Crystal record: Zn3Sb2P4 (P-43m)

The formula and the starting structure were drawn at random, so another structure may well be more stable.

Method
The geometry is from PBE (our DFT code, 420 eV cutoff) under symmetry constraints. Values from the machine-learned potential SevenNet-0, r2SCAN (our DFT code) and RPBE (VASP) follow a separate relaxation.

Computing times, on virtual CPUs of a shared Intel Xeon (Granite Rapids) server
Method | k-points | One run
PBE (our DFT code) | 5×5×5 | 39 s on 1 CPU
RPBE (VASP) | 5×5×5 | not given
r2SCAN (our DFT code) | 5×5×5 | 23 s on 1 CPU
SevenNet-0 | n/a | under 1 s on 1 CPU
One run is the wall time to compute the 9-atom cell from scratch, at fixed geometry with those k-points, plus any analysis of its bands, orbitals and charges, which differs between methods.

The density of states is a broadened average over interpolated bands, and can be 20% or more from the value at the Fermi level itself. The formation energy's elemental references include orthorhombic P.

Structure
Cubic, P-43m (No. 215), with a = 6.019 Å
P 4e (0.246, 0.246, 0.246)
Zn 3d (0, 0, 1/2)
Sb 1a (0, 0, 0), 1b (1/2, 1/2, 1/2)

Stability
At 0 K, PBE finds no imaginary vibration at the zone centre, though SevenNet-0 finds it unstable, with imaginary vibration at the zone centre (down to 86i cm⁻¹). In PBE it is unstable against its elements.

Properties
Formation energy (eV/atom): PBE gives 0.170, SevenNet-0 gives 0.147, r2SCAN gives 0.183, RPBE gives 0.161
Volume per atom (Å³): PBE gives 24.23, SevenNet-0 gives 23.18, r2SCAN gives 23.59, RPBE gives 24.96
Bulk modulus (GPa): PBE gives 54, r2SCAN gives 59
Density of states within 0.4 eV of E_F (states/eV per atom): PBE gives 0.22, r2SCAN gives 0.21, RPBE gives 0.21
Shear modulus (GPa): PBE gives 6, r2SCAN gives 5

It has no band gap in PBE, and the states at the Fermi level are mainly Sb p and P p.